Relaxed crystal structures

Ni3Be2Si (P-3m1), relaxed in r2SCAN:
{"group": "P-3m1", "cell": {"a": 3.768, "c": 4.621}, "sites": [["Si", "1a", 0, 0, 0], ["Be", "2d", "1/3", "2/3", 0.3401], ["Ni", "1b", 0, 0, 0.5], ["Ni", "2d", "1/3", "2/3", 0.8288]]}

CoNi5Si2 (P4/mmm), relaxed in r2SCAN:
{"group": "P4/mmm", "cell": {"a": 3.45, "c": 7.002}, "sites": [["Si", "1a", 0, 0, 0], ["Si", "1b", 0, 0, 0.5], ["Co", "1c", 0.5, 0.5, 0], ["Ni", "1d", 0.5, 0.5, 0.5], ["Ni", "4i", 0, 0.5, 0.2495]]}

Ni4BeSi (C2/m), relaxed in r2SCAN:
{"group": "C2/m", "cell": {"a": 9.239, "b": 2.609, "c": 5.153, "beta": 106.08}, "sites": [["Si", "2a", 0, 0, 0], ["Be", "2c", 0, 0, 0.5], ["Ni", "4i", 0.347, 0, 0.1798], ["Ni", "4i", 0.3483, 0, 0.6679]]}

Ni4BeSi (P4mm), relaxed in r2SCAN:
{"group": "P4mm", "cell": {"a": 3.504, "c": 9.769}, "sites": [["Si", "1a", 0, 0, 0], ["Be", "1b", 0.5, 0.5, 0.0043], ["Ni", "2c", 0.5, 0, 0.1572], ["Si", "1a", 0, 0, 0.3435], ["Ni", "1b", 0.5, 0.5, 0.3342], ["Ni", "2c", 0.5, 0, 0.5106], ["Be", "1a", 0, 0, 0.6741], ["Ni", "1b", 0.5, 0.5, 0.6785], ["Ni", "2c", 0.5, 0, 0.8483]]}

Ni4SiB (P4/nbm), relaxed in r2SCAN:
{"group": "P4/nbm", "origin": 1, "cell": {"a": 5.115, "c": 4.476}, "sites": [["Si", "2a", 0, 0, 0], ["B", "2b", 0, 0, 0.5], ["Ni", "8m", 0.1656, 0.6656, 0.2685]]}

Ni4SiB (Pm), relaxed in r2SCAN:
{"group": "Pm", "cell": {"a": 6.002, "b": 2.797, "c": 10.378, "beta": 90.08}, "sites": [["Ni", "1a", 0, 0, 0], ["Ni", "1a", 0.0019, 0, 0.2487], ["Ni", "1a", 0.129, 0, 0.6275], ["Ni", "1a", 0.4905, 0, 0.7493], ["Ni", "1a", 0.5082, 0, 0.5073], ["Ni", "1a", 0.6344, 0, 0.1179], ["Ni", "1b", 0.1392, 0.5, 0.8172], ["Ni", "1b", 0.1853, 0.5, 0.4323], ["Ni", "1b", 0.2694, 0.5, 0.1222], ["Ni", "1b", 0.6858, 0.5, 0.3205], ["Ni", "1b", 0.708, 0.5, 0.9076], ["Ni", "1b", 0.7817, 0.5, 0.6531], ["Si", "1a", 0.3782, 0, 0.953], ["Si", "1a", 0.3813, 0, 0.2913], ["Si", "1a", 0.8767, 0, 0.4656], ["B", "1a", 0.8787, 0, 0.7936], ["B", "1b", 0.3711, 0.5, 0.6261], ["B", "1b", 0.883, 0.5, 0.1236]]}
